Relaxed point defects in Al8SbP7 (F-43m)

Each is one defect in a periodic cell, named by the atoms that it adds and removes. Nearby atoms may have rearranged, and its site needn't be the most stable one. Unless it was free, the lattice is the bulk crystal's, which may come from another functional.

One interstitial P atom (Al32P29Sb4, charge -1), loosely relaxed in r2SCAN:
65
Lattice="0 11.1327 0 -11.1327 0 0 0 0 11.1327" pbc="T T T"
P -8.358 8.376 0.022
Sb -5.572 5.555 0.058
Al -3.995 1.215 1.179
Al -1.363 4.213 1.391
Al -9.784 6.996 1.397
Al -6.97 9.799 1.413
Al -9.663 1.491 1.475
Al -7.063 4.077 1.523
Al -4.1 7.069 1.484
Al -1.46 9.663 1.469
P -5.891 2.054 2.049
P -2.731 0.002 2.789
P -0.005 2.817 2.788
P -8.411 5.626 2.762
P -2.717 5.643 2.785
P -5.576 8.38 2.79
P -0.007 8.384 2.788
P -8.426 11.123 2.831
P -5.887 3.6 3.602
Al -7.064 1.542 4.073
Al -9.669 4.131 4.114
Al -1.451 7.107 4.114
Al -4.105 9.7 4.094
Al -1.365 1.419 4.188
Al -6.959 6.957 4.178
Al -9.787 9.757 4.192
Al -3.971 4.438 4.401
Sb -5.566 0.074 5.538
P -0.018 0.019 5.583
P -8.43 2.778 5.614
P -2.722 2.819 5.611
Sb -0.002 5.618 5.587
P -8.357 8.383 5.56
P -2.793 8.395 5.585
P -5.564 5.712 5.69
Al -6.967 4.196 6.935
Al -9.792 1.414 6.978
Al -4.101 1.515 7.041
Al -4.19 7.048 7.025
Al -7.043 9.718 7.018
Al -1.395 9.78 6.961
Al -1.451 4.14 7.077
Al -9.647 7.076 7.055
P -8.362 0.043 8.349
P -2.791 0.024 8.349
P -5.576 2.817 8.355
P -0.008 2.817 8.361
P -8.353 5.59 8.363
P -2.79 5.615 8.366
P -5.601 8.386 8.363
P -0.009 8.383 8.357
Al -1.453 1.492 9.642
Al -4.105 4.127 9.671
Al -9.782 4.211 9.737
Al -7.039 7.042 9.703
Al -9.649 9.684 9.664
Al -4.191 9.725 9.702
Al -6.968 1.429 9.769
Al -1.391 6.982 9.756
P -5.574 11.061 11.034
Sb -0.002 0.015 11.129
P -8.415 2.843 11.103
P -2.728 2.822 11.1
P -0.011 5.609 11.128
P -2.792 8.373 11.124

One interstitial P atom (Al32P29Sb4, charge -3), relaxed in r2SCAN:
65
Lattice="0 11.1327 0 -11.1327 0 0 0 0 11.1327" pbc="T T T"
P -5.552 0.009 0.006
Sb -0.02 0.002 0.017
Sb -5.562 5.543 0.016
P -0.033 5.529 0.034
Al -4.121 1.441 1.432
Al -9.758 6.938 1.382
Al -6.952 9.744 1.374
Al -9.58 1.46 1.465
Al -7.153 4.098 1.464
Al -1.475 4.088 1.478
Al -4.103 7.115 1.464
Al -1.465 9.542 1.464
P -2.823 2.731 2.824
P -10.917 2.778 2.786
P -5.778 2.809 2.753
P -8.358 5.628 2.789
P -2.786 5.775 2.784
P -11.068 8.337 2.79
P -5.619 8.353 2.777
P -2.754 10.913 2.754
P -8.341 11.078 2.779
Al -1.427 1.441 4.115
Al -7.105 1.485 4.078
Al -9.579 4.096 4.103
Al -4.118 4.132 4.112
Al -1.465 7.113 4.103
Al -4.077 9.585 4.077
Al -6.947 6.951 4.179
Al -9.743 9.748 4.181
Sb -5.523 0.036 5.528
P -0.006 0.009 5.55
P -5.552 5.558 5.55
P -8.34 2.783 5.618
Sb -0.022 5.541 5.565
P -8.34 8.354 5.563
P -2.779 8.353 5.618
P -2.755 2.808 5.773
Al -9.744 1.38 6.944
Al -6.95 4.188 6.949
Al -4.182 6.951 6.945
Al -9.667 7.029 7.024
Al -7.009 9.688 7.007
Al -1.375 9.744 6.95
Al -4.075 1.489 7.11
Al -1.47 4.092 7.157
P -8.34 0 8.34
P -5.622 2.783 8.341
P -5.564 8.356 8.338
P -2.779 11.075 8.34
P -11.064 2.771 8.358
P -8.352 5.565 8.351
P -2.79 5.631 8.357
P -11.131 8.342 8.352
Al -1.469 1.462 9.578
Al -4.101 4.094 9.575
Al -6.947 1.381 9.745
Al -7.024 7.03 9.664
Al -9.667 9.672 9.665
Al -4.182 9.748 9.743
Al -9.758 4.181 9.756
Al -1.382 6.937 9.758
P -2.787 2.777 10.921
P -8.358 2.774 11.066
P -8.353 8.343 11.128
P -2.79 8.337 11.066

One interstitial P atom (Al32P29Sb4, charge +2, atomic moments summing to 0.5 μB), loosely relaxed in r2SCAN:
65
Lattice="0 11.1327 0 -11.1327 0 0 0 0 11.1327" pbc="T T T"
P -2.771 2.782 0.003
P -0.005 5.564 0.001
P -8.39 8.392 0.048
Al -4.118 1.336 1.341
Al -7.288 4.097 1.383
Al -1.357 4.146 1.372
Al -9.799 6.969 1.388
Al -4.039 7.177 1.398
Al -6.95 9.774 1.392
Al -9.68 1.449 1.473
Al -1.452 9.675 1.471
P -5.105 4.93 2.272
P -8.345 0.016 2.784
P -5.486 2.773 2.771
P -0.004 2.764 2.782
P -2.782 5.516 2.798
P -8.42 5.582 2.785
P -5.558 8.356 2.756
P -0.012 8.364 2.789
P -2.764 11.131 2.781
Al -7.124 1.512 4.143
Al -9.705 4.088 4.104
Al -6.886 6.881 4.126
Al -1.486 7.107 4.144
Al -4.091 9.669 4.079
Al -1.342 1.339 4.179
Al -9.722 9.73 4.193
Al -4.071 4.144 4.459
Sb -5.558 0.039 5.517
P -8.296 8.312 5.51
P -2.687 2.705 5.639
P -8.38 2.829 5.607
P -5.555 5.562 5.636
Sb -0.027 5.578 5.553
P -2.818 8.379 5.599
P -11.103 11.109 5.573
Al -9.747 1.372 6.962
Al -6.956 4.185 6.994
Al -9.642 7.047 6.992
Al -4.176 6.961 6.99
Al -7.033 9.657 6.988
Al -1.371 9.747 6.956
Al -4.088 1.434 7.056
Al -1.428 4.095 7.072
P -5.564 2.762 8.34
P -11.108 8.343 8.321
P -8.332 11.117 8.321
P -11.112 2.774 8.357
P -8.359 5.576 8.362
P -2.765 5.574 8.352
P -5.562 8.361 8.367
P -2.774 11.116 8.353
Al -4.036 4.033 9.606
Al -7.164 7.158 9.634
Al -9.666 9.673 9.639
Al -6.931 1.341 9.711
Al -1.468 1.469 9.651
Al -9.772 4.186 9.734
Al -1.341 6.944 9.714
Al -4.175 9.763 9.739
Sb -5.581 5.558 10.989
Sb -0.001 0.001 11.116
P -8.392 2.715 11.052
P -2.719 8.38 11.066
P -5.558 11.128 11.13

One interstitial P atom (Al32P29Sb4, charge -2, atomic moments summing to 0.5 μB), relaxed in r2SCAN:
65
Lattice="0 11.1327 0 -11.1327 0 0 0 0 11.1327" pbc="T T T"
Sb -0.009 0.017 0.004
Sb -5.568 5.544 0.005
P -0.019 5.524 0.021
Al -4.203 1.513 1.357
Al -1.404 4.017 1.405
Al -9.779 6.957 1.379
Al -6.933 9.722 1.372
Al -9.56 1.439 1.467
Al -7.162 4.128 1.462
Al -4.086 7.035 1.483
Al -1.48 9.639 1.479
P -2.789 2.691 2.789
P -10.878 2.78 2.793
P -5.8 2.807 2.759
P -2.785 5.593 2.784
P -8.357 5.664 2.788
P -11.128 8.342 2.786
P -5.564 8.35 2.78
P -8.335 11.045 2.778
P -2.765 11.091 2.764
Al -7.122 1.46 4.086
Al -9.556 4.123 4.11
Al -1.485 7.034 4.087
Al -4.071 9.663 4.07
Al -1.352 1.513 4.199
Al -4.178 4.049 4.176
Al -6.929 6.969 4.186
Al -9.759 9.729 4.182
Sb -5.542 0.038 5.544
P -11.124 0.007 5.564
P -8.339 2.783 5.613
P -5.559 5.548 5.554
Sb -0.009 5.543 5.572
P -8.342 8.354 5.566
P -2.781 8.351 5.563
P -2.758 2.804 5.798
Al -4.189 6.967 6.925
Al -1.372 9.723 6.931
Al -9.739 1.387 6.953
Al -6.955 4.183 6.954
Al -9.664 7.032 7.032
Al -7.02 9.684 7.02
Al -4.085 1.461 7.126
Al -1.466 4.125 7.164
P -8.345 0.004 8.344
P -5.617 2.783 8.339
P -5.565 8.354 8.339
P -2.779 11.042 8.336
P -11.078 2.776 8.353
P -8.351 5.563 8.351
P -2.789 5.667 8.356
P 0.001 8.343 8.355
Al -1.47 1.441 9.557
Al -4.109 4.122 9.552
Al -6.955 1.387 9.739
Al -9.749 4.175 9.749
Al -7.032 7.033 9.662
Al -9.666 9.672 9.664
Al -1.378 6.956 9.779
Al -4.186 9.73 9.761
P -2.795 2.779 10.879
P -5.567 0.008 11.127
P -8.354 2.777 11.079
P -8.357 8.343 11.129
P -2.786 8.343 11.126

One interstitial Sb atom (Al32P28Sb5, charge +1), loosely relaxed in r2SCAN:
65
Lattice="0 11.1327 0 -11.1327 0 0 0 0 11.1327" pbc="T T T"
P -5.56 0.004 0.012
P -2.744 2.77 0.023
Sb -5.602 5.522 0.033
P -11.115 5.573 0
P -2.8 8.32 0.02
P -8.383 8.402 0.028
Sb -0.021 11.11 0.038
Al -8.082 4.611 0.934
Al -4.022 1.239 1.34
Al -1.369 4.19 1.409
Al -9.942 7.165 1.37
Al -6.939 9.756 1.408
Al -9.69 1.465 1.507
Al -4.09 7.039 1.53
Al -1.513 9.642 1.499
Sb -6.182 4.318 2.555
P -8.319 0.019 2.784
P -0.015 2.786 2.803
P -2.748 5.561 2.818
P -8.708 5.883 2.837
P -5.573 8.346 2.803
P -0.074 8.446 2.848
P -2.731 11.076 2.842
P -4.996 2.296 3.156
Al -6.984 1.396 4.15
Al -9.721 4.121 4.113
Al -1.473 7.056 4.14
Al -4.086 9.629 4.141
Al -1.356 1.363 4.223
Al -6.915 6.917 4.19
Al -9.719 9.766 4.209
Al -3.99 4.168 4.352
P -8.291 2.836 5.522
P -5.503 5.575 5.647
Sb -0.03 5.57 5.637
P -8.33 8.334 5.572
P -2.789 8.331 5.633
P -11.102 11.125 5.593
P -2.682 2.742 5.69
Sb -5.559 11.049 5.679
Al -9.709 1.401 6.916
Al -6.919 4.2 6.968
Al -4.178 6.951 7.047
Al -1.373 9.737 6.974
Al -4.065 1.439 7.086
Al -1.487 4.098 7.133
Al -9.652 7.059 7.051
Al -7.065 9.592 7.118
P -8.343 0.024 8.349
P -0.019 2.738 8.304
P -5.567 2.771 8.351
P -8.363 5.546 8.352
P -2.809 5.566 8.447
P -11.127 8.355 8.373
P -2.771 11.091 8.389
P -5.575 8.303 8.451
Al -9.856 4.154 9.623
Al -6.926 1.377 9.725
Al -1.456 1.449 9.662
Al -4.098 4.014 9.688
Al -7.143 7.047 9.698
Al -9.667 9.701 9.653
Al -1.386 6.964 9.762
Al -4.183 9.729 9.781
P -8.558 2.69 10.94

One interstitial Sb atom (Al32P28Sb5, charge +3), loosely relaxed in r2SCAN:
65
Lattice="0 11.1327 0 -11.1327 0 0 0 0 11.1327" pbc="T T T"
P -2.75 2.75 0.014
P -8.361 8.362 0.013
Al -7.207 3.914 1.27
Al -3.905 7.207 1.278
Al -4.138 1.343 1.354
Al -1.341 4.134 1.353
Al -9.767 6.975 1.355
Al -6.977 9.767 1.356
Al -9.689 1.421 1.474
Al -1.421 9.69 1.472
Sb -5.561 5.54 2.653
P -11.124 2.759 2.777
P -5.556 2.75 2.778
P -2.752 5.548 2.774
P -8.364 5.553 2.777
P -11.121 8.347 2.775
P -5.558 8.359 2.773
P -8.35 11.121 2.778
P -2.761 11.126 2.775
Al -7.085 1.457 4.122
Al -9.657 4.026 4.12
Al -1.461 7.079 4.116
Al -4.033 9.654 4.113
Al -1.343 1.339 4.175
Al -9.77 9.766 4.173
Al -4.048 4.046 4.385
Al -7.063 7.067 4.372
Sb -11.12 5.56 5.52
Sb -5.553 11.122 5.522
P -2.686 2.689 5.634
P -8.344 2.769 5.604
P -5.557 5.558 5.647
P -2.771 8.344 5.596
P -8.42 8.423 5.63
P -11.122 11.118 5.57
Al -9.751 1.363 6.959
Al -4.095 1.42 7.044
Al -6.966 4.145 6.996
Al -1.418 4.093 7.045
Al -9.688 7.017 7.044
Al -4.144 6.966 6.994
Al -7.02 9.691 7.046
Al -1.368 9.744 6.956
P -11.119 2.772 8.339
P -5.55 2.757 8.348
P -8.353 5.56 8.347
P -2.754 5.557 8.348
P -11.122 8.343 8.334
P -5.552 8.357 8.348
P -8.34 11.126 8.336
P -2.77 11.121 8.337
Al -1.458 1.458 9.637
Al -3.994 3.997 9.615
Al -7.115 7.12 9.612
Al -9.653 9.654 9.636
Al -6.932 1.329 9.703
Al -9.783 4.181 9.705
Al -1.328 6.931 9.701
Al -4.182 9.784 9.706
P -8.451 2.661 10.999
Sb -5.558 5.554 10.962
P -2.657 8.453 10.999
P -11.123 5.561 11.129
Sb -11.121 11.124 11.094
P -5.557 11.122 11.13

One interstitial Sb atom (Al32P28Sb5, charge -1), loosely relaxed in r2SCAN:
65
Lattice="0 11.1327 0 -11.1327 0 0 0 0 11.1327" pbc="T T T"
P -8.36 2.755 0.005
Al -6.461 9.385 1.066
Al -1.453 4.21 1.349
Al -4.14 1.371 1.362
Al -7.053 4.103 1.444
Al -9.755 6.974 1.392
Al -4.016 6.957 1.426
Al -9.771 1.59 1.527
Al -1.479 9.638 1.455
Sb -8.619 10.157 1.925
P -5.525 2.812 2.721
P -2.775 0.001 2.764
P -0.149 2.89 2.773
P -2.813 5.503 2.769
P -8.364 5.563 2.773
P -5.406 8.216 2.792
P -0.119 8.279 2.816
P -8.911 0.853 3.595
Al -9.681 4.069 4.09
Al -1.568 6.981 4.086
Al -4.052 9.649 4.075
Al -1.411 1.392 4.182
Al -6.94 1.711 4.209
Al -4.191 4.168 4.167
Al -6.97 6.948 4.154
Al -9.847 9.706 4.241
Sb -5.601 11.108 5.491
P -2.818 2.776 5.561
P -5.575 5.556 5.554
Sb -0.018 5.573 5.553
P -8.361 8.341 5.555
P -2.797 8.335 5.58
P -0.098 11.103 5.621
P -8.357 2.905 5.69
Al -9.759 1.373 6.933
Al -4.183 6.932 6.923
Al -4.146 1.44 6.993
Al -1.473 4.078 7.023
Al -6.957 4.23 7.007
Al -9.684 7.042 7.034
Al -7.057 9.66 7.014
Al -1.426 9.72 6.969
P -5.593 2.758 8.338
P -0.008 2.769 8.342
P -8.396 5.536 8.329
P -2.791 5.555 8.327
P -5.549 8.345 8.291
P -8.357 11.124 8.343
P -2.812 11.122 8.278
P -0.016 8.355 8.354
Al -7.01 6.949 9.525
Al -1.535 1.458 9.6
Al -4.102 4.063 9.626
Al -6.97 1.349 9.749
Al -1.377 6.925 9.721
Al -9.657 9.653 9.686
Al -4.116 9.722 9.658
Al -9.761 4.151 9.757
P -8.3 8.195 10.985
P -5.427 11.126 11.017
Sb -0.054 0.049 11.107
P -2.793 2.783 11.096
Sb -5.563 5.55 11.083
P -0.006 5.56 11.125
P -2.769 8.33 11.084

One interstitial Sb atom (Al32P28Sb5, charge -3), loosely relaxed in r2SCAN:
65
Lattice="0 11.1327 0 -11.1327 0 0 0 0 11.1327" pbc="T T T"
Sb -5.581 5.541 0.007
Al -4.183 1.326 1.339
Al -9.822 7.03 1.296
Al -6.998 9.764 1.338
Al -1.401 4.164 1.382
Al -9.664 1.512 1.452
Al -7.042 4.04 1.525
Al -4.087 7.041 1.464
Al -1.527 9.639 1.463
P -8.542 5.544 2.56
P -5.521 8.481 2.647
P -8.368 0.019 2.74
P -5.5 2.686 2.742
P -0.029 8.365 2.747
P -2.775 0.014 2.751
P -0.018 2.776 2.771
P -2.794 5.546 2.772
Al -7.467 7.541 3.631
Al -1.37 1.345 4.147
Al -7.061 1.474 4.063
Al -9.603 4.05 4.073
Al -1.488 7.037 4.058
Al -4.072 9.669 4.052
Al -9.77 9.762 4.119
Al -4.142 4.118 4.189
Sb -6.547 5.384 4.566
P -2.721 2.691 5.519
Sb -11.116 5.553 5.53
P -2.759 8.378 5.542
P -0.023 11.104 5.529
P -8.39 2.677 5.607
P -8.434 8.486 5.579
Sb -5.567 11.121 5.551
P -4.746 5.09 6.34
Al -9.788 1.327 6.938
Al -6.921 4.117 6.949
Al -1.388 9.738 6.934
Al -4.083 1.464 7.034
Al -1.495 4.078 7.015
Al -9.634 7.038 7.008
Al -3.988 7.072 7.111
Al -7.056 9.677 7.052
P -8.365 0.015 8.347
P -11.125 2.768 8.329
P -8.324 5.543 8.305
P -0.007 8.337 8.315
P -5.557 8.367 8.344
P -2.775 11.11 8.336
P -5.595 2.689 8.388
P -2.669 5.567 8.446
Al -1.476 1.472 9.643
Al -4.103 4.073 9.624
Al -7.04 7.021 9.624
Al -9.663 9.645 9.6
Al -6.972 1.352 9.744
Al -9.728 4.167 9.711
Al -4.184 9.734 9.725
Al -1.335 6.958 9.775
P -8.336 2.772 11.092
P -2.786 2.768 11.12
P -11.131 5.556 11.109
P -2.785 8.335 11.088
P -8.356 8.358 11.065
P -5.585 11.106 11.088
Sb -0.001 11.115 11.121

One interstitial Sb atom (Al32P28Sb5, charge +2, atomic moments summing to 0.4 μB), loosely relaxed in r2SCAN:
65
Lattice="0 11.1327 0 -11.1327 0 0 0 0 11.1327" pbc="T T T"
P -5.555 0.008 0.009
P -2.73 2.781 0.009
P -11.085 5.565 0.014
P -2.797 8.313 0.018
P -8.372 8.401 0.027
Sb -0.022 11.102 0.032
Sb -5.596 5.493 0.07
Al -8.152 4.811 0.807
Al -3.997 1.239 1.312
Al -1.358 4.181 1.413
Al -9.945 7.194 1.386
Al -6.939 9.769 1.405
Al -9.707 1.457 1.508
Al -4.089 7.05 1.539
Al -1.511 9.643 1.494
Sb -6.254 4.162 2.526
P -8.33 0.019 2.788
P -0.016 2.778 2.811
P -2.751 5.559 2.81
P -8.689 5.868 2.85
P -5.577 8.36 2.8
P -2.733 11.079 2.839
P -0.084 8.45 2.864
P -4.963 2.26 3.192
Al -9.727 4.112 4.125
Al -1.475 7.048 4.149
Al -4.08 9.632 4.136
Al -7.008 1.387 4.171
Al -1.352 1.356 4.228
Al -6.957 6.993 4.202
Al -9.729 9.773 4.214
Al -3.949 4.161 4.363
P -8.309 2.824 5.529
P -5.539 5.557 5.568
Sb -0.03 5.57 5.638
P -2.785 8.336 5.628
P -8.349 8.359 5.597
P -11.102 11.123 5.6
P -2.675 2.73 5.702
Sb -5.552 11.043 5.669
Al -9.712 1.389 6.93
Al -6.926 4.185 6.954
Al -4.178 6.944 6.998
Al -1.374 9.741 6.978
Al -4.076 1.433 7.085
Al -1.466 4.099 7.136
Al -9.666 7.05 7.057
Al -7.061 9.611 7.127
P -0.01 2.729 8.321
P -5.566 2.779 8.35
P -8.339 0.03 8.366
P -8.351 5.542 8.354
P -2.807 5.569 8.426
P -5.567 8.288 8.428
P -11.129 8.353 8.373
P -2.782 11.087 8.389
Al -9.837 4.135 9.627
Al -6.924 1.392 9.739
Al -1.454 1.431 9.663
Al -4.086 4.021 9.674
Al -7.128 7.049 9.691
Al -9.671 9.7 9.655
Al -1.376 6.962 9.76
Al -4.185 9.721 9.777
P -8.502 2.728 11.03

One interstitial Al atom (Al33P28Sb4, charge +3), loosely relaxed in r2SCAN:
65
Lattice="0 11.1327 0 -11.1327 0 0 0 0 11.1327" pbc="T T T"
Sb -5.54 5.539 0.002
P -8.326 8.326 0.003
P -2.768 2.763 0.067
Al -4.354 1.402 1.416
Al -1.39 1.369 1.391
Al -1.411 4.347 1.408
Al -9.75 6.961 1.379
Al -6.963 9.743 1.384
Al -9.566 1.461 1.451
Al -7.046 4.102 1.462
Al -4.104 7.044 1.464
Al -1.46 9.574 1.458
P -2.786 0.049 2.785
P -5.602 2.815 2.817
P -0.068 2.763 2.767
P -8.349 5.579 2.755
P -2.819 5.598 2.818
P -5.587 8.339 2.764
P -11.116 8.352 2.795
P -8.354 11.113 2.793
Al -7.05 1.458 4.101
Al -9.577 4.133 4.131
Al -1.465 7.044 4.102
Al -4.205 4.199 4.204
Al -6.959 6.945 4.187
Al -4.151 9.561 4.151
Al -9.744 9.74 4.197
Al -1.416 1.402 4.353
Sb -0.002 5.54 5.54
Sb -5.556 0 5.553
P -8.345 2.763 5.576
P -2.819 2.815 5.601
P -5.577 5.575 5.576
P -8.349 8.344 5.553
P -2.765 8.339 5.586
P -11.128 11.122 5.586
Al -9.748 1.382 6.954
Al -4.103 1.457 7.048
Al -1.463 4.101 7.045
Al -6.951 4.18 6.951
Al -4.188 6.945 6.959
Al -9.649 7.01 7.011
Al -7.023 9.637 7.022
Al -1.385 9.742 6.962
P -8.329 0.012 8.328
P -11.107 2.8 8.344
P -5.576 2.762 8.345
P -8.342 5.557 8.341
P -2.756 5.578 8.348
P -5.555 8.344 8.348
P -0.004 8.327 8.326
P -2.794 11.113 8.352
Al -9.529 9.531 9.529
Al -1.45 1.459 9.563
Al -4.13 4.131 9.578
Al -7.012 7.009 9.648
Al -6.955 1.382 9.747
Al -9.738 4.201 9.737
Al -1.38 6.96 9.749
Al -4.198 9.74 9.744
Sb -11.041 11.053 11.041
P -8.346 2.8 11.106
P -11.123 5.584 11.123
P -2.795 8.351 11.115
P -5.587 11.122 11.127

One interstitial Al atom (Al33P28Sb4, charge +2, atomic moments summing to 0.3 μB), loosely relaxed in r2SCAN:
65
Lattice="0 11.1327 0 -11.1327 0 0 0 0 11.1327" pbc="T T T"
P -2.801 2.778 0.021
P -8.333 8.326 0.009
Al -4.335 1.401 1.399
Al -1.402 1.395 1.402
Al -1.405 4.29 1.403
Al -9.749 6.95 1.388
Al -6.96 9.741 1.385
Al -9.579 1.465 1.467
Al -7.044 4.111 1.461
Al -4.103 7.032 1.461
Al -1.467 9.58 1.466
P -2.797 0.03 2.797
P -5.598 2.813 2.808
P -0.022 2.778 2.8
P -8.339 5.586 2.767
P -2.807 5.584 2.807
P -11.117 8.349 2.795
P -5.582 8.335 2.76
P -8.345 11.117 2.796
Al -7.044 1.464 4.105
Al -9.562 4.113 4.141
Al -1.462 7.032 4.102
Al -4.132 9.569 4.131
Al -4.199 4.195 4.198
Al -6.955 6.949 4.185
Al -9.743 9.744 4.196
Al -1.4 1.401 4.334
Sb -11.118 5.544 5.543
Sb -5.548 11.128 5.547
P -8.327 2.765 5.594
P -2.808 2.813 5.597
P -5.574 5.573 5.574
P -8.347 8.349 5.556
P -2.761 8.335 5.581
P -11.121 11.124 5.594
Al -9.742 1.387 6.959
Al -4.106 1.464 7.043
Al -1.462 4.111 7.043
Al -6.955 4.182 6.954
Al -4.187 6.949 6.954
Al -9.651 7.018 7.017
Al -7.023 9.649 7.022
Al -1.387 9.741 6.959
P -8.336 0.008 8.335
P -11.116 2.798 8.347
P -5.595 2.765 8.325
P -8.348 5.56 8.348
P -2.768 5.585 8.339
P -5.557 8.349 8.346
P -0.009 8.326 8.331
P -2.797 11.117 8.345
Al -9.55 9.538 9.549
Al -1.468 1.465 9.578
Al -4.143 4.113 9.562
Al -6.961 1.386 9.74
Al -9.745 4.196 9.744
Al -1.389 6.95 9.748
Al -7.018 7.018 9.651
Al -4.197 9.744 9.742
P -8.348 2.798 11.115
Sb -5.544 5.544 11.117
P -11.13 5.578 11.129
P -2.796 8.349 11.116
Sb -11.051 11.054 11.051
P -5.596 11.125 11.12

P in place of one Al atom (Al31P29Sb4, charge +1, atomic moments summing to 0.4 μB), relaxed in r2SCAN:
64
Lattice="0 11.1327 0 -11.1327 0 0 0 0 11.1327" pbc="T T T"
Sb -11.101 0.032 0.031
P -8.392 2.739 0.039
P -2.795 2.793 -0.001
P -8.339 8.336 -0.001
Al -4.183 1.386 1.379
Al -1.426 4.215 1.36
Al -9.746 6.949 1.379
Al -6.917 9.706 1.359
P -9.65 1.482 1.484
Al -7.043 4.089 1.513
Al -4.098 7.034 1.471
Al -1.474 9.658 1.523
P -0.029 2.812 2.723
P -8.32 11.103 2.723
P -2.793 0.012 2.786
P -5.55 2.782 2.784
P -8.35 5.582 2.784
P -2.791 5.573 2.787
P -11.12 8.339 2.786
P -5.56 8.341 2.786
Al -7.036 1.477 4.072
Al -9.655 4.095 4.072
Al -1.476 7.036 4.1
Al -4.096 9.656 4.1
Al -1.396 1.38 4.175
Al -4.179 4.186 4.186
Al -6.946 6.953 4.186
Al -9.752 9.736 4.175
P -11.126 0.006 5.548
P -8.351 2.78 5.544
P -2.784 2.782 5.559
Sb -0.004 5.55 5.559
P -5.563 5.568 5.57
P -8.35 8.348 5.56
P -2.778 8.354 5.574
Sb -5.582 11.127 5.559
Al -9.744 1.388 6.932
Al -6.957 4.175 6.938
Al -1.379 9.753 6.945
Al -4.099 1.461 7.041
Al -1.482 4.094 7.039
Al -9.671 7.033 7.042
Al -4.178 6.953 6.952
Al -7.037 9.65 7.039
P -8.348 0.012 8.337
P -11.12 2.784 8.337
P -5.59 2.779 8.35
P -8.353 5.542 8.35
P -2.784 5.575 8.35
P -5.557 8.348 8.35
P -0.001 8.375 8.364
P -2.757 11.13 8.364
Al -4.105 4.094 9.646
Al -7.038 7.026 9.646
Al -6.946 1.346 9.745
Al -1.471 1.519 9.66
Al -9.787 4.186 9.745
Al -1.388 6.961 9.741
Al -9.613 9.661 9.661
Al -4.171 9.744 9.741
Sb -5.584 5.548 11.126
P -0.01 5.578 11.129
P -2.764 8.368 11.13
P -5.554 11.122 11.129

Sb in place of one Al atom (Al31P28Sb5, charge +2), loosely relaxed in r2SCAN:
64
Lattice="0 11.1327 0 -11.1327 0 0 0 0 11.1327" pbc="T T T"
P -5.555 0.007 0.001
P -2.781 2.787 0.007
P -11.126 5.577 0.001
P -8.344 8.351 0.007
Al -1.423 4.225 1.349
Sb -9.711 1.421 1.379
Al -4.176 1.388 1.386
Al -9.744 6.956 1.385
Al -6.906 9.71 1.35
Al -6.991 4.143 1.535
Al -4.105 7.026 1.47
Al -1.536 9.595 1.568
P -2.799 0.007 2.799
P -5.54 2.787 2.788
P -0.051 2.835 2.838
P -8.345 5.594 2.789
P -2.788 5.565 2.784
P -11.124 8.331 2.8
P -5.566 8.344 2.784
P -8.297 11.083 2.838
Al -7.01 1.523 4.122
Al -9.61 4.122 4.121
Al -1.486 7.03 4.108
Al -4.101 9.646 4.108
Al -1.423 1.342 4.226
Al -4.172 4.189 4.191
Al -6.943 6.959 4.192
Al -9.79 9.71 4.225
P -11.131 0.001 5.58
P -8.343 2.791 5.586
P -2.779 2.788 5.563
Sb -0.013 5.546 5.557
P -5.557 5.574 5.562
P -2.783 8.349 5.579
P -8.345 8.353 5.562
Sb -5.585 11.118 5.558
Al -6.936 4.195 6.946
Al -9.743 1.388 6.953
Al -4.105 1.463 7.013
Al -1.474 4.09 7.049
Al -9.669 7.027 7.013
Al -4.181 6.952 6.956
Al -7.043 9.657 7.049
Al -1.391 9.741 6.953
P -5.553 2.796 8.331
P -8.337 5.578 8.33
P -2.772 5.577 8.347
P -0.005 8.337 8.334
P -5.555 8.359 8.348
P -2.795 11.128 8.334
P -8.349 0.019 8.356
P -11.112 2.784 8.356
Al -1.519 1.521 9.61
Al -4.08 4.098 9.646
Al -7.035 7.051 9.645
Al -9.611 9.612 9.61
Al -6.892 1.361 9.7
Al -9.771 4.24 9.7
Al -1.383 6.95 9.743
Al -4.182 9.749 9.743
Sb -0.162 10.971 11.012
P -8.251 2.88 11.067
Sb -5.57 5.563 11.103
P -2.787 8.345 11.123

Al in place of one P atom (Al33P27Sb4, charge -2), loosely relaxed in r2SCAN:
64
Lattice="0 11.1327 0 -11.1327 0 0 0 0 11.1327" pbc="T T T"
P -2.781 2.781 0.004
Sb -5.566 5.568 0
P -2.79 8.347 0.001
P -8.355 8.356 0.005
Sb -0.006 11.13 0.003
Al -4.191 1.369 1.372
Al -1.375 4.194 1.371
Al -9.768 6.945 1.371
Al -6.942 9.763 1.371
Al -9.657 1.477 1.468
Al -7.04 4.097 1.478
Al -4.105 7.032 1.493
Al -1.483 9.652 1.48
P -5.556 2.742 2.736
P -2.75 5.545 2.748
P -8.395 5.581 2.736
P -5.591 8.387 2.747
P -2.788 -0.001 2.787
P -0.007 2.78 2.776
P -0.003 8.347 2.787
P -8.355 11.129 2.779
Al -7.04 1.483 4.09
Al -9.656 4.096 4.09
Al -1.494 7.031 4.102
Al -4.105 9.642 4.102
Al -1.374 1.369 4.188
Al -4.159 4.138 4.156
Al -6.997 6.977 4.157
Al -9.767 9.762 4.19
Al -5.548 5.587 5.547
P -11.13 0.007 5.569
Sb -5.568 0.003 5.564
P -2.739 2.742 5.553
P -8.381 2.757 5.57
Sb 0 5.568 5.565
P -8.393 8.397 5.553
P -2.75 8.387 5.588
Al -9.751 1.386 6.935
Al -1.375 9.762 6.94
Al -4.094 1.482 7.037
Al -1.481 4.096 7.038
Al -6.963 4.175 6.959
Al -9.656 7.045 7.037
Al -4.158 6.978 6.996
Al -7.04 9.658 7.037
P -8.351 0.015 8.347
P -11.122 2.787 8.348
P -5.573 2.756 8.378
P -8.38 5.566 8.376
P -2.739 5.581 8.392
P -5.557 8.397 8.391
P -0.007 8.358 8.354
P -2.781 11.131 8.353
Al -6.938 1.386 9.748
Al -1.471 1.479 9.656
Al -4.094 4.097 9.652
Al -9.749 4.2 9.747
Al -7.039 7.042 9.653
Al -9.658 9.667 9.657
Al -1.374 6.946 9.765
Al -4.192 9.762 9.763
P -5.57 0.007 11.126
P -8.35 2.787 11.12
P -11.13 5.564 11.126
